Relaxed structures from a DFT study of an O vacancy near the interface of amorphous Al2O3 on β-Ga2O3(-201)

They can include metastable forms and reference structures, such as a clean host or a free molecule. Learned potentials proposed many of the starting structures, and made any amorphous part.

A reaction's end (Al48Ga60HO161, charge +1), relaxed in r2SCAN:
270
Lattice="10.5862 0 0 0.3246 10.5813 0 0 0 25.3893" pbc="T T T"
Al 0.464 9.924 0.023
Ga 5.973 8.669 0.122
Ga 3.684 6.645 0.209
Ga 9.888 2.241 0.344
Ga 7.833 0.13 0.412
Ga 1.695 4.223 0.439
O 3.381 4.844 0.829
O 5.451 6.928 0.786
O 7.606 9.065 1.04
O 0.991 2.662 1.095
O 0.402 5.501 1.075
O 4.767 9.936 1.104
O 9.597 0.455 1.18
O 3.885 1.899 1.237
O 6.216 4.006 1.157
O 8.395 6.121 1.161
O 6.658 1.416 1.267
O 2.617 7.673 1.284
O 10.495 8.472 1.304
O 1.853 10.413 1.314
O 8.829 3.369 1.414
Ga 6.464 5.865 2.011
Ga 4.346 3.746 2.08
Ga 2.086 1.585 2.227
Ga 1.046 7.164 2.235
Ga 8.7 8.001 2.171
Ga 3.218 9.257 2.157
Ga 5.075 0.771 2.405
Ga 7.283 2.88 2.47
Ga 9.396 4.926 2.47
Ga 10.854 10.09 2.621
O 4.951 5.286 3.136
O 2.779 3.187 3.182
O 7.131 7.337 3.151
O 3.322 0.367 3.296
O 5.513 2.509 3.321
O 9.906 6.688 3.258
O 7.679 4.617 3.355
O 2.077 6.012 3.433
O 4.288 8.171 3.418
O 1.496 8.807 3.404
O 9.273 9.418 3.446
O 0.641 1.052 3.493
O 6.454 10.24 3.511
O 8.332 1.754 3.605
O 10.528 3.915 3.585
Ga 3.789 6.477 3.944
Ga 5.993 8.513 3.99
Ga 7.807 0.075 4.119
Ga 10.023 2.242 4.14
Ga 1.669 4.338 4.07
Ga 3.184 0.507 5.147
Ga 9.772 6.846 5.122
Ga 5.38 2.631 5.162
Ga 7.567 4.746 5.194
Ga 1.391 8.925 5.24
O 4.885 0.952 5.718
O 7.07 3.066 5.76
O 9.265 5.182 5.753
O 0.859 7.251 5.752
O 3.071 9.416 5.755
O 1.5 4.472 5.946
O 6.417 5.944 5.935
O 3.669 6.584 5.867
O 8.624 8.024 5.927
O 5.864 8.684 5.883
O 7.705 0.218 5.962
O 2.057 1.695 5.978
O 9.883 2.37 5.997
O 4.241 3.802 5.979
O 10.811 10.141 5.981
Ga 4.849 5.387 6.922
Ga 7.068 7.465 6.923
Ga 4.099 8.333 6.941
Ga 6.264 10.427 6.909
Ga 0.504 1.105 7.001
Ga 8.143 1.975 6.958
Ga 2.659 3.238 6.972
Ga 10.295 4.115 6.995
Ga 1.903 6.214 6.973
Ga 9.251 9.557 6.959
O 6.576 1.382 7.942
O 7.471 9.18 7.944
O 9.319 0.743 7.997
O 0.918 2.889 8.02
O 8.735 3.515 8.038
O 3.118 5.003 8.012
O 0.358 5.626 8.031
O 5.28 7.105 7.985
O 2.536 7.76 7.968
O 4.73 9.874 7.965
O 1.547 0.047 8.23
O 3.69 2.176 8.226
O 5.901 4.335 8.186
O 8.098 6.418 8.212
O 10.28 8.49 8.203
Ga 5.404 2.62 8.525
Ga 3.249 0.468 8.759
Ga 7.602 4.759 8.758
Ga 9.793 6.829 8.793
Ga 1.379 8.945 8.762
Ga 7.387 9.247 9.786
Ga 9.075 0.948 9.867
Ga 0.767 3.024 9.882
Ga 3.016 5.103 9.88
Ga 5.159 7.219 9.85
O 0.232 1.343 10.399
O 5.701 2.686 10.448
O 2.506 3.422 10.44
H 6.37 3.414 10.408
O 6.877 7.603 10.409
O 9.062 9.731 10.367
O 4.717 5.53 10.485
O 6.206 10.467 10.53
O 3.106 0.646 10.615
O 7.447 4.748 10.641
O 4.035 8.44 10.63
O 1.261 9.076 10.627
O 10.214 4.243 10.69
O 1.875 6.328 10.665
O 9.662 6.971 10.671
Ga 6.958 1.292 11.149
Ga 1.308 0.26 11.599
Ga 4.646 10.041 11.64
Ga 0.312 5.804 11.674
Ga 2.484 7.889 11.658
Ga 10.098 8.745 11.656
Ga 3.424 2.36 11.774
Ga 7.911 6.735 11.759
Ga 8.681 3.87 11.857
Ga 5.684 4.676 11.95
O 1.866 1.793 12.646
O 10.686 10.287 12.63
O 4.594 1.169 12.688
O 4.11 3.939 12.659
O 8.537 8.248 12.685
O 2.854 9.608 12.662
O 7.503 0.51 12.791
O 9.658 2.586 12.802
O 6.973 3.472 12.775
O 9.11 5.502 12.814
O 6.354 6.2 12.764
O 0.691 7.535 12.779
O 5.688 8.963 12.825
O 1.29 4.683 12.86
O 3.486 6.833 12.938
Ga 9.209 0.898 13.365
Ga 0.76 3.022 13.409
Ga 7.355 9.421 13.426
Ga 2.945 5.164 13.482
Ga 5.128 7.371 13.519
Al 2.779 9.764 14.435
Al 4.652 1.228 14.481
Al 6.899 3.398 14.574
Al 0.563 7.672 14.606
Al 9.136 5.545 14.662
O 4.443 10.168 14.933
O 6.282 1.774 14.968
O 1.282 0.276 15.142
O 8.569 3.907 15.074
O 0.196 6.003 15.123
O 9.07 0.995 15.183
O 0.716 2.938 15.224
O 5.663 4.563 15.206
O 2.166 8.261 15.159
O 3.514 2.332 15.336
O 2.881 5.068 15.277
O 7.996 6.72 15.335
O 5.311 7.412 15.345
O 7.252 9.533 15.257
O 9.979 8.779 15.402
Al 6.419 6.109 15.948
Al 1.85 1.74 16.011
Al 7.278 0.709 16.129
Al 4.062 3.906 16.109
Al 9.636 2.764 16.232
Al 5.547 9.096 16.187
Al 10.492 10.38 16.181
Al 8.455 8.326 16.45
Al 1.361 5.183 16.47
O 7.946 2.306 17.023
Al 2.334 8.342 16.977
O 5.628 0.167 17.06
O 0.089 1.403 17.127
O 10.477 4.203 17.193
O 8.705 10.23 17.242
O 1.503 6.808 17.347
O 6.74 8.108 17.344
O 3.939 9.086 17.267
O 2.647 4.184 17.433
O 6.927 5.265 17.401
O 1.033 9.492 17.449
O 2.592 1.071 17.55
O 5.091 3.521 17.662
O 9.308 7.204 17.708
Al 4.079 0.176 17.927
Al 6.969 3.414 18.099
Al 1.063 0.459 18.296
Al 8.215 5.947 18.373
Al 3.808 4.117 18.731
Al 0.328 7.423 18.704
Al 7.785 0.521 18.846
Al 10.217 4.105 18.93
O 8.463 4.252 18.984
Al 6.616 8.266 19.126
O 6.628 1.91 19.161
O 10.701 5.747 19.561
O 2.098 7.907 19.621
O 4.367 0.447 19.673
O 4.172 5.563 19.661
O 7.478 6.803 19.727
O 4.914 8.338 19.715
O 7.538 9.624 19.723
O 9.146 0.683 19.894
O 0.467 2.866 19.854
O 10.297 8.585 19.928
O 1.169 0.172 19.959
O 3.488 2.935 20.001
Al 3.6 7.174 20.122
Al 5.218 2.062 20.283
Al 1.941 3.059 20.823
Al 4.41 9.712 20.8
Al 10.528 1.269 20.912
Al 1.231 9.104 20.854
Al 9.057 9.594 20.881
O 5.816 3.715 20.964
Al 5.029 5.293 21.34
Al 0.327 5.814 21.312
Al 7.986 6.486 21.401
O 1.664 4.649 21.672
O 9.242 5.228 21.839
O 4.084 6.854 21.806
O 2.912 9.419 21.771
O 8.647 8.022 21.931
O 10.603 10.232 21.927
O 5.403 1.468 21.977
O 1.573 1.815 21.957
O 0.909 7.317 22.003
O 6.406 6.23 22.079
O 5.541 9.309 22.089
O 9.498 2.201 22.239
O 8.145 10.542 22.322
Al 6.161 0.059 22.749
Al 5.611 3.129 22.763
O 4.292 4.398 22.765
Al 5.483 7.633 22.828
Al 8.896 3.727 22.898
Al 9.261 0.638 23.218
Al 2.651 4.746 23.171
O 7.197 3.694 23.49
Al 3.106 9.397 23.56
Al 1.741 1.706 23.679
Al 0.983 7.358 23.736
Al 8.628 8.275 23.681
O 6.919 7.95 23.995
O 3.058 0.519 24.103
O 2.066 3.392 24.154
O 2.196 6.117 24.221
O 9.87 7.027 24.242
O 4.27 8.145 24.194
O 1.529 8.94 24.265
O 0.241 1.016 24.363
O 5.275 2.41 24.41
O 9.76 4.129 24.412
O 9.413 9.715 24.406
O 6.204 10.488 24.507
O 8.263 1.66 24.68
Al 4.492 0.963 25.139
Al 6.827 2.87 25.14
Al 9.589 5.642 25.295

A reaction's end (Al48Ga60HO161, charge +1), relaxed in r2SCAN:
270
Lattice="10.5862 0 0 0.3246 10.5813 0 0 0 25.3893" pbc="T T T"
Al 0.457 9.926 0.025
Ga 5.966 8.672 0.122
Ga 3.672 6.651 0.215
Ga 9.876 2.246 0.343
Ga 7.824 0.134 0.416
Ga 1.684 4.228 0.44
O 3.37 4.85 0.831
O 5.44 6.935 0.79
O 7.596 9.069 1.043
O 0.977 2.667 1.093
O 0.389 5.506 1.078
O 4.759 9.944 1.104
O 9.586 0.46 1.18
O 3.875 1.904 1.237
O 6.2 4.011 1.156
O 8.382 6.127 1.159
O 6.647 1.422 1.264
O 2.604 7.68 1.289
O 10.481 8.482 1.311
O 1.843 10.419 1.313
O 8.811 3.373 1.409
Ga 6.453 5.872 2.011
Ga 4.336 3.752 2.083
Ga 2.074 1.591 2.225
Ga 1.03 7.178 2.244
Ga 8.684 8.011 2.181
Ga 3.207 9.269 2.158
Ga 5.062 0.783 2.413
Ga 7.267 2.881 2.471
Ga 9.385 4.934 2.466
Ga 10.836 10.098 2.624
O 4.937 5.299 3.136
O 2.76 3.196 3.172
O 7.115 7.346 3.162
O 3.309 0.378 3.297
O 5.499 2.518 3.328
O 7.662 4.628 3.341
O 9.885 6.704 3.261
O 2.058 6.022 3.434
O 4.274 8.186 3.416
O 1.476 8.82 3.414
O 0.629 1.058 3.492
O 9.255 9.432 3.46
O 6.445 10.253 3.515
O 8.318 1.758 3.607
O 10.509 3.922 3.583
Ga 3.772 6.492 3.935
Ga 5.977 8.53 3.995
Ga 7.79 0.088 4.148
Ga 10.01 2.246 4.14
Ga 1.652 4.346 4.065
Ga 3.162 0.525 5.149
Ga 9.735 6.886 5.126
Ga 5.358 2.647 5.178
Ga 7.55 4.759 5.173
Ga 1.359 8.955 5.25
O 4.864 0.966 5.722
O 9.238 5.215 5.746
O 7.052 3.085 5.757
O 0.828 7.277 5.754
O 3.044 9.436 5.758
O 4.186 3.835 5.918
O 1.468 4.487 5.939
O 3.651 6.612 5.856
O 5.842 8.709 5.887
O 7.666 0.253 5.992
O 2.03 1.706 5.983
O 9.866 2.376 5.99
O 6.419 5.943 5.969
O 8.6 8.066 5.95
O 10.777 10.159 6.014
Ga 4.805 5.392 6.892
Ga 7.034 7.517 6.923
Ga 4.078 8.353 6.937
Ga 0.466 1.131 7.027
Ga 8.108 1.986 6.977
Ga 2.649 3.245 6.962
Ga 10.296 4.128 6.957
Ga 1.871 6.238 6.965
Ga 9.221 9.598 7.016
Ga 6.233 10.484 6.955
O 9.276 0.782 8.043
O 6.526 1.45 7.995
O 0.896 2.904 8.016
O 8.729 3.548 7.976
O 3.085 5.023 7.977
O 0.328 5.641 8.027
O 5.272 7.126 7.973
O 2.511 7.78 7.961
O 7.443 9.226 7.981
O 4.705 9.888 7.972
O 1.521 0.07 8.244
O 3.679 2.195 8.214
O 5.823 4.325 8.159
O 8.064 6.473 8.228
O 10.249 8.508 8.245
Ga 7.537 4.787 8.516
Ga 3.227 0.494 8.745
Ga 5.361 2.643 8.733
Ga 9.773 6.835 8.811
Ga 1.359 8.965 8.766
Ga 2.991 5.128 9.84
Ga 5.197 7.226 9.835
Ga 7.395 9.323 9.833
Ga 0.76 3.022 9.878
Ga 8.961 1.073 9.961
H 7.44 3.44 10.287
O 0.212 1.362 10.434
O 2.482 3.458 10.42
O 7.467 4.42 10.44
O 4.703 5.543 10.418
O 6.913 7.627 10.421
O 9.056 9.814 10.425
O 3.125 0.629 10.611
O 5.347 2.733 10.625
O 1.864 6.348 10.645
O 4.044 8.416 10.614
O 1.276 9.085 10.634
O 6.19 10.499 10.582
O 10.226 4.254 10.715
O 9.644 6.976 10.695
Ga 6.56 1.437 11.526
Ga 1.346 0.294 11.586
Ga 3.551 2.371 11.642
Ga 10.13 8.788 11.647
Ga 4.65 9.967 11.625
Ga 5.674 4.488 11.713
Ga 0.338 5.811 11.682
Ga 2.497 7.88 11.656
Ga 7.941 6.817 11.824
Ga 8.798 3.809 11.928
O 2.018 1.788 12.635
O 6.378 6.052 12.602
O 4.781 1.153 12.675
O 7.031 3.345 12.713
O 4.148 3.919 12.673
O 8.598 8.271 12.745
O 2.907 9.601 12.652
O 10.761 10.281 12.663
O 7.559 0.485 12.831
O 9.096 5.486 12.809
O 0.71 7.529 12.773
O 5.739 8.885 12.806
O 9.776 2.558 12.865
O 1.32 4.686 12.868
O 3.515 6.819 12.919
Ga 9.266 0.878 13.381
Ga 0.9 2.991 13.419
Ga 5.203 7.254 13.449
Ga 2.997 5.145 13.467
Ga 7.368 9.417 13.451
Al 2.811 9.748 14.426
Al 4.69 1.22 14.488
Al 6.919 3.391 14.547
Al 0.581 7.664 14.6
Al 9.16 5.525 14.668
O 4.479 10.158 14.908
O 6.317 1.771 14.971
O 1.324 0.268 15.143
O 8.587 3.885 15.05
O 0.216 5.992 15.115
O 2.184 8.25 15.147
O 9.108 0.988 15.2
O 0.778 2.937 15.237
O 5.701 4.554 15.191
O 3.553 2.316 15.339
O 2.915 5.06 15.27
O 8.02 6.706 15.319
O 5.358 7.382 15.287
O 7.274 9.521 15.274
O 10.004 8.77 15.409
Al 1.89 1.726 16.025
Al 6.448 6.1 15.951
Al 7.308 0.701 16.137
Al 4.09 3.899 16.101
Al 9.665 2.74 16.225
Al 5.569 9.072 16.16
Al 10.523 10.366 16.19
Al 1.384 5.159 16.455
Al 8.478 8.319 16.454
O 7.975 2.292 17.031
Al 2.354 8.321 16.962
O 5.649 0.149 17.052
O 0.123 1.388 17.132
O 10.484 4.191 17.184
O 3.965 9.061 17.24
O 8.725 10.215 17.249
O 1.523 6.789 17.339
O 6.747 8.077 17.332
O 2.66 4.157 17.422
O 6.961 5.248 17.395
O 1.062 9.476 17.45
O 2.624 1.048 17.557
O 5.111 3.524 17.655
O 9.324 7.193 17.706
Al 4.108 0.147 17.925
Al 6.99 3.404 18.097
Al 1.093 0.442 18.301
Al 8.238 5.934 18.379
Al 3.819 4.103 18.724
Al 0.348 7.413 18.703
Al 7.794 0.51 18.849
Al 10.231 4.091 18.924
O 8.478 4.239 18.991
Al 6.622 8.25 19.118
O 6.635 1.9 19.156
O 10.71 5.736 19.556
O 2.103 7.894 19.62
O 4.382 0.429 19.671
O 4.176 5.55 19.657
O 7.487 6.791 19.724
O 4.918 8.327 19.707
O 7.545 9.608 19.714
O 9.15 0.673 19.9
O 0.48 2.854 19.851
O 10.304 8.575 19.925
O 1.176 0.16 19.965
O 3.496 2.921 19.995
Al 3.606 7.161 20.118
Al 5.226 2.052 20.281
Al 1.95 3.051 20.823
Al 4.415 9.698 20.801
Al 10.535 1.26 20.914
Al 1.234 9.091 20.859
Al 9.062 9.583 20.881
O 5.821 3.706 20.963
Al 5.033 5.284 21.339
Al 0.331 5.806 21.309
Al 7.989 6.48 21.402
O 1.669 4.643 21.669
O 9.245 5.223 21.837
O 4.088 6.845 21.802
O 2.917 9.409 21.771
O 8.648 8.017 21.931
O 10.605 10.224 21.929
O 5.405 1.46 21.977
O 1.575 1.81 21.959
O 0.91 7.311 22.001
O 6.409 6.224 22.077
O 5.548 9.299 22.086
O 9.499 2.196 22.239
O 8.146 10.534 22.32
Al 6.162 0.052 22.75
Al 5.611 3.12 22.763
O 4.29 4.389 22.761
Al 5.483 7.625 22.83
Al 8.894 3.722 22.898
Al 9.259 0.634 23.219
Al 2.651 4.743 23.173
O 7.195 3.692 23.49
Al 3.101 9.396 23.562
Al 1.738 1.705 23.683
Al 0.979 7.356 23.735
Al 8.624 8.275 23.681
O 6.916 7.946 23.998
O 3.054 0.516 24.105
O 2.062 3.392 24.157
O 2.191 6.116 24.219
O 9.866 7.027 24.241
O 4.265 8.143 24.192
O 1.524 8.938 24.266
O 0.236 1.015 24.363
O 5.271 2.406 24.409
O 9.755 4.13 24.413
O 9.408 9.714 24.408
O 6.199 10.484 24.506
O 8.256 1.659 24.678
Al 4.488 0.961 25.144
Al 6.819 2.872 25.144
Al 9.577 5.644 25.295

A reaction's end (Al48Ga60HO161, charge +1), relaxed in r2SCAN:
270
Lattice="10.5862 0 0 0.3246 10.5813 0 0 0 25.3893" pbc="T T T"
Al 0.463 9.934 0.025
Ga 5.973 8.677 0.127
Ga 3.679 6.66 0.213
Ga 9.88 2.257 0.344
Ga 7.83 0.14 0.416
Ga 1.688 4.24 0.432
O 3.376 4.858 0.823
O 5.447 6.942 0.795
O 7.602 9.077 1.046
O 0.984 2.678 1.089
O 0.396 5.517 1.076
O 4.765 9.949 1.104
O 9.591 0.469 1.18
O 3.881 1.91 1.232
O 6.206 4.017 1.155
O 8.386 6.134 1.165
O 6.653 1.427 1.265
O 2.613 7.691 1.287
O 10.488 8.492 1.312
O 1.85 10.429 1.311
O 8.818 3.384 1.415
Ga 6.457 5.88 2.02
Ga 4.341 3.759 2.072
Ga 2.08 1.601 2.221
Ga 1.037 7.187 2.238
Ga 8.691 8.021 2.184
Ga 3.213 9.277 2.16
Ga 5.073 0.784 2.406
Ga 7.274 2.893 2.47
Ga 9.381 4.948 2.475
Ga 10.844 10.109 2.624
O 4.939 5.303 3.134
O 2.77 3.207 3.167
O 7.123 7.356 3.167
O 3.319 0.386 3.292
O 5.505 2.523 3.319
O 9.891 6.717 3.262
O 7.662 4.635 3.355
O 2.068 6.038 3.426
O 4.287 8.196 3.423
O 1.491 8.836 3.41
O 0.629 1.074 3.484
O 9.265 9.439 3.462
O 6.452 10.259 3.523
O 8.318 1.768 3.611
O 10.516 3.934 3.576
Ga 3.781 6.502 3.936
Ga 1.657 4.361 4.048
Ga 5.988 8.535 4.012
Ga 7.8 0.095 4.149
Ga 10.011 2.263 4.135
Ga 3.184 0.532 5.141
Ga 9.745 6.901 5.128
Ga 5.374 2.651 5.159
Ga 7.549 4.779 5.196
Ga 1.376 8.969 5.246
O 4.881 0.976 5.729
O 9.248 5.227 5.733
O 0.839 7.296 5.748
O 7.054 3.098 5.767
O 3.062 9.449 5.763
O 2.035 1.721 5.933
O 1.49 4.508 5.918
O 6.407 5.982 5.94
O 3.658 6.623 5.856
O 5.859 8.725 5.907
O 7.685 0.257 5.994
O 9.86 2.404 5.987
O 4.233 3.837 5.952
O 8.606 8.069 5.97
O 10.782 10.174 5.992
Ga 2.644 3.264 6.919
Ga 4.829 5.423 6.901
Ga 4.091 8.371 6.949
Ga 6.257 10.471 6.949
Ga 0.486 1.142 6.982
Ga 8.124 2.018 6.981
Ga 10.277 4.156 6.969
Ga 1.893 6.248 6.951
Ga 7.052 7.503 6.958
Ga 9.23 9.608 7.012
O 9.306 0.805 8.027
O 6.554 1.443 7.99
O 0.915 2.911 7.962
O 8.713 3.58 8.009
O 3.109 5.039 7.982
O 0.345 5.662 7.993
O 5.28 7.141 7.979
O 2.524 7.79 7.96
O 7.453 9.243 8.018
O 4.727 9.905 8.001
O 1.533 0.068 8.205
O 3.665 2.192 8.159
O 5.866 4.382 8.196
O 8.07 6.443 8.236
O 10.256 8.534 8.238
Ga 5.362 2.693 8.533
Ga 3.218 0.504 8.742
Ga 7.562 4.779 8.773
Ga 9.782 6.848 8.779
Ga 1.37 8.97 8.763
Ga 0.856 3.015 9.812
Ga 5.223 7.235 9.843
Ga 9.114 1.091 9.915
Ga 3.02 5.153 9.85
Ga 7.397 9.369 9.882
H 5.388 1.353 10.27
O 0.35 1.339 10.375
O 2.555 3.445 10.367
O 4.746 5.54 10.428
O 9.058 9.903 10.431
O 5.312 2.369 10.45
O 6.906 7.676 10.458
O 3.143 0.61 10.624
O 10.273 4.218 10.581
O 9.688 6.996 10.644
O 4.026 8.387 10.625
O 1.278 9.079 10.627
O 7.487 4.73 10.663
O 1.848 6.306 10.667
O 6.208 10.576 10.706
Ga 8.737 3.293 11.24
Ga 1.354 0.261 11.6
Ga 10.114 8.761 11.634
Ga 4.609 9.903 11.643
Ga 3.465 2.381 11.67
Ga 0.249 5.745 11.698
Ga 7.988 6.628 11.749
Ga 2.449 7.834 11.67
Ga 5.778 4.619 11.777
Ga 6.385 1.479 12.027
O 1.951 1.8 12.635
O 4.175 3.929 12.563
O 10.752 10.273 12.642
O 6.843 3.206 12.701
O 6.399 6.089 12.747
O 8.578 8.208 12.655
O 2.898 9.59 12.664
O 4.673 1.167 12.784
O 9.662 2.577 12.781
O 1.335 4.649 12.817
O 9.196 5.524 12.786
O 0.73 7.547 12.775
O 7.594 0.402 12.866
O 3.512 6.801 12.926
O 5.712 8.906 12.852
Ga 9.293 0.885 13.385
Ga 0.772 3.009 13.368
Ga 2.997 5.111 13.433
Ga 5.175 7.275 13.496
Ga 7.404 9.305 13.463
Al 2.78 9.724 14.439
Al 6.907 3.367 14.541
Al 4.646 1.182 14.614
Al 9.159 5.516 14.58
Al 0.57 7.646 14.595
O 4.439 10.116 14.947
O 6.306 1.734 14.961
O 8.556 3.886 15.03
O 1.291 0.246 15.139
O 0.212 5.975 15.112
O 9.094 0.98 15.197
O 0.71 2.903 15.191
O 5.679 4.518 15.186
O 2.897 5.026 15.237
O 2.171 8.23 15.165
O 8.02 6.686 15.316
O 5.341 7.359 15.333
O 7.269 9.484 15.28
O 3.511 2.308 15.375
O 9.987 8.757 15.402
Al 6.451 6.054 15.921
Al 1.827 1.716 16.019
Al 7.307 0.682 16.134
Al 4.062 3.896 16.11
Al 9.639 2.749 16.205
Al 5.557 9.041 16.194
Al 10.501 10.352 16.191
Al 1.365 5.171 16.444
Al 8.464 8.284 16.444
O 5.616 0.154 17.028
O 7.955 2.295 17.01
Al 2.34 8.315 16.979
O 0.113 1.387 17.123
O 10.488 4.176 17.175
O 1.507 6.785 17.346
O 3.951 9.046 17.274
O 8.718 10.221 17.254
O 2.659 4.19 17.422
O 6.94 5.243 17.394
O 6.751 8.092 17.357
O 2.598 1.038 17.55
O 1.039 9.469 17.455
O 5.098 3.513 17.657
O 9.314 7.184 17.709
Al 4.083 0.143 17.927
Al 6.98 3.399 18.088
Al 1.073 0.437 18.302
Al 8.221 5.929 18.373
Al 3.815 4.113 18.726
Al 0.333 7.407 18.703
Al 7.797 0.508 18.855
Al 10.229 4.088 18.914
O 8.474 4.234 18.977
Al 6.626 8.25 19.135
O 6.634 1.895 19.151
O 10.706 5.73 19.555
O 2.102 7.893 19.621
O 4.376 0.431 19.669
O 4.18 5.556 19.661
O 7.487 6.785 19.73
O 4.923 8.328 19.722
O 7.545 9.612 19.728
O 0.478 2.853 19.849
O 9.156 0.674 19.9
O 10.301 8.572 19.929
O 1.175 0.157 19.966
O 3.493 2.925 19.992
Al 3.606 7.165 20.124
Al 5.224 2.054 20.276
Al 1.948 3.054 20.82
Al 4.415 9.703 20.804
Al 10.538 1.261 20.916
Al 1.234 9.088 20.858
Al 9.064 9.584 20.887
O 5.822 3.707 20.959
Al 5.035 5.286 21.339
Al 0.331 5.805 21.307
Al 7.991 6.48 21.407
O 1.671 4.645 21.666
O 9.247 5.224 21.84
O 4.087 6.844 21.808
O 2.916 9.41 21.773
O 8.647 8.018 21.936
O 10.605 10.224 21.931
O 5.405 1.461 21.972
O 1.577 1.811 21.957
O 0.908 7.311 22.001
O 6.409 6.227 22.082
O 5.545 9.303 22.093
O 9.503 2.199 22.24
O 8.148 10.539 22.323
Al 6.163 0.056 22.751
Al 5.613 3.122 22.758
O 4.293 4.389 22.758
Al 5.483 7.628 22.833
Al 8.897 3.724 22.9
Al 9.262 0.638 23.221
Al 2.655 4.749 23.168
O 7.197 3.695 23.487
Al 3.102 9.397 23.563
Al 1.741 1.709 23.681
Al 0.978 7.359 23.735
Al 8.625 8.279 23.685
O 6.917 7.949 24.002
O 3.057 0.519 24.103
O 2.065 3.397 24.151
O 2.19 6.117 24.218
O 9.866 7.03 24.244
O 4.265 8.143 24.195
O 1.524 8.94 24.266
O 0.239 1.019 24.363
O 5.275 2.409 24.405
O 9.756 4.133 24.416
O 9.41 9.72 24.411
O 6.204 10.489 24.507
O 8.261 1.667 24.679
Al 4.49 0.965 25.141
Al 6.821 2.877 25.141
Al 9.58 5.649 25.299
